Relaxed crystal structures

Sc4V6C9 (P2/m), relaxed in r2SCAN:
{"group": "P2/m", "cell": {"a": 7.489, "b": 3.034, "c": 9.182, "beta": 105.54}, "sites": [["Sc", "2n", 0.221, 0.5, 0.1117], ["Sc", "2m", 0.1025, 0, 0.7909], ["V", "1d", 0.5, 0, 0], ["V", "1f", 0, 0.5, 0.5], ["V", "2n", 0.3949, 0.5, 0.6873], ["V", "2m", 0.3077, 0, 0.4071], ["C", "2n", 0.3157, 0.5, 0.901], ["C", "2n", 0.1152, 0.5, 0.3161], ["C", "2m", 0.4216, 0, 0.2118], ["C", "2m", 0.2009, 0, 0.5906], ["C", "1h", 0.5, 0.5, 0.5]]}

Sc4V7C9 (Cm), relaxed in r2SCAN:
{"group": "Cm", "cell": {"a": 19.982, "b": 3.04, "c": 7.478, "beta": 104.95}, "sites": [["Sc", "2a", 0.5505, 0, 0.849], ["Sc", "2a", 0.4495, 0, 0.1499], ["Sc", "2a", 0.9068, 0, 0.7653], ["Sc", "2a", 0.0952, 0, 0.2272], ["V", "2a", 0.0027, 0, 0.4973], ["V", "2a", 0.7253, 0, 0.3388], ["V", "2a", 0.2716, 0, 0.6802], ["V", "2a", 0.8169, 0, 0.0247], ["V", "2a", 0.1818, 0, 0.9327], ["V", "2a", 0.3651, 0, 0.4206], ["V", "2a", 0.642, 0, 0.5911], ["C", "2a", 0.4535, 0, 0.6171], ["C", "2a", 0.5454, 0, 0.375], ["C", "2a", 0.6512, 0, 0.0861], ["C", "2a", 0.3554, 0, 0.9162], ["C", "2a", 0.098, 0, 0.7146], ["C", "2a", 0.8995, 0, 0.2779], ["C", "2a", 0.8143, 0, 0.5312], ["C", "2a", 0.1871, 0, 0.4557], ["C", "2a", 0.7289, 0, 0.8155]]}

Sc4V6C9 (Cm), no spin, relaxed in r2SCAN:
{"group": "Cm", "cell": {"a": 15.926, "b": 3.025, "c": 8.728, "beta": 106.46}, "sites": [["Sc", "2a", 0.61, 0, 0.055], ["Sc", "2a", 0.3968, 0, 0.9542], ["Sc", "2a", 0.0009, 0, 0.7427], ["Sc", "2a", 0.2014, 0, 0.3569], ["V", "2a", -0.0005, 0, 0.281], ["V", "2a", 0.8081, 0, 0.1651], ["V", "2a", 0.2023, 0, 0.847], ["V", "2a", 0.7991, 0, 0.6519], ["V", "2a", 0.3998, 0, 0.4531], ["V", "2a", 0.6062, 0, 0.5593], ["C", "2a", 0.2124, 0, 0.1018], ["C", "2a", 0.7967, 0, 0.8994], ["C", "2a", 0.591, 0, 0.3073], ["C", "2a", 0.4033, 0, 0.216], ["C", "2a", 0.6099, 0, 0.7995], ["C", "2a", 0.3932, 0, 0.6941], ["C", "2a", 0.0021, 0, 0.4983], ["C", "2a", 0.8094, 0, 0.4076], ["C", "2a", 0.2011, 0, 0.6103]]}

Sc4V6C9 (Cm), relaxed in r2SCAN:
{"group": "Cm", "cell": {"a": 15.926, "b": 3.025, "c": 8.728, "beta": 106.46}, "sites": [["Sc", "2a", 0.61, 0, 0.055], ["Sc", "2a", 0.3968, 0, 0.9542], ["Sc", "2a", 0.0009, 0, 0.7427], ["Sc", "2a", 0.2014, 0, 0.3569], ["V", "2a", 0.9995, 0, 0.281], ["V", "2a", 0.8082, 0, 0.1651], ["V", "2a", 0.2024, 0, 0.847], ["V", "2a", 0.7992, 0, 0.652], ["V", "2a", 0.3997, 0, 0.4531], ["V", "2a", 0.6063, 0, 0.5593], ["C", "2a", 0.2124, 0, 0.1017], ["C", "2a", 0.7968, 0, 0.8993], ["C", "2a", 0.591, 0, 0.3073], ["C", "2a", 0.4033, 0, 0.216], ["C", "2a", 0.6099, 0, 0.7994], ["C", "2a", 0.3933, 0, 0.6941], ["C", "2a", 0.0021, 0, 0.4984], ["C", "2a", 0.8094, 0, 0.4075], ["C", "2a", 0.2011, 0, 0.6103]]}

Sc4V6C9 (C2/m), relaxed in r2SCAN:
{"group": "C2/m", "cell": {"a": 15.934, "b": 3.019, "c": 8.808, "beta": 107.75}, "sites": [["Sc", "4i", 0.6018, 0, 0.0431], ["Sc", "4i", 0.197, 0, 0.3487], ["V", "4i", -0.0039, 0, 0.2793], ["V", "4i", 0.8031, 0, 0.1537], ["V", "4i", 0.6018, 0, 0.5543], ["C", "4i", 0.2051, 0, 0.0928], ["C", "4i", 0.5858, 0, 0.2979], ["C", "4i", 0.3988, 0, 0.2111], ["C", "4i", 0.808, 0, 0.3951], ["C", "2c", 0, 0, 0.5]]}

Sc4V6C9 (Pm), no spin, relaxed in r2SCAN:
{"group": "Pm", "cell": {"a": 7.516, "b": 3.028, "c": 9.23, "beta": 106.71}, "sites": [["Sc", "1b", 0.216, 0.5, 0.109], ["Sc", "1b", 0.7898, 0.5, 0.899], ["Sc", "1a", 0.8924, 0, 0.2079], ["Sc", "1a", 0.7054, 0, 0.6059], ["V", "1a", 0.1221, 0, 0.7799], ["V", "1a", 0.3, 0, 0.4094], ["V", "1a", 0.4923, 0, -0.0057], ["V", "1b", 0.0044, 0.5, 0.5017], ["V", "1b", 0.3955, 0.5, 0.6931], ["V", "1b", 0.6026, 0.5, 0.3134], ["C", "1b", 0.3029, 0.5, 0.8923], ["C", "1b", 0.6773, 0.5, 0.0983], ["C", "1b", 0.1108, 0.5, 0.3135], ["C", "1b", 0.9303, 0.5, 0.7086], ["C", "1a", 0.4167, 0, 0.2129], ["C", "1a", 0.5817, 0, 0.802], ["C", "1a", 0.2022, 0, 0.598], ["C", "1a", 0.8028, 0, 0.4054], ["C", "1b", 0.4897, 0.5, 0.4979]]}

Sc3V6C8 (P31m), relaxed in r2SCAN:
{"group": "P31m", "cell": {"a": 5.253, "c": 7.495}, "sites": [["Sc", "3c", 0.3402, 0, 0.185], ["V", "1a", 0, 0, 0.5324], ["V", "2b", "1/3", "2/3", 0.5166], ["V", "3c", 0.629, 0, 0.8252], ["C", "2b", "1/3", "2/3", 0.9863], ["C", "3c", 0.6628, 0, 0.368], ["C", "3c", 0.3286, 0, 0.6827]]}

Sc3V6C8 (P-31m), relaxed in r2SCAN:
{"group": "P-31m", "cell": {"a": 5.274, "c": 7.516}, "sites": [["Sc", "1b", 0, 0, 0.5], ["Sc", "2d", "1/3", "2/3", 0.5], ["V", "6k", 0.3732, 0, 0.1639], ["C", "2c", "1/3", "2/3", 0], ["C", "6k", 0.6701, 0, 0.3048]]}

Sc3V6C8 (R-3), relaxed in r2SCAN:
{"group": "R-3", "cell": {"a": 5.283, "c": 22.505}, "sites": [["Sc", "3b", 0, 0, 0.5], ["Sc", "6c", 0, 0, 0.1627], ["V", "18f", 0.3741, 0.0011, 0.0546], ["C", "6c", 0, 0, 0.3333], ["C", "18f", 0.6697, 0.0004, 0.1015]]}

Sc3V6C8 (R-3c), relaxed in r2SCAN:
{"group": "R-3c", "cell": {"a": 5.305, "c": 45.734}, "sites": [["Sc", "6b", 0, 0, 0], ["Sc", "12c", 0, 0, 0.3314], ["V", "36f", 0.3773, -0.0009, 0.2786], ["C", "12c", 0, 0, 0.5833], ["C", "36f", 0.6738, 0.0001, 0.301]]}
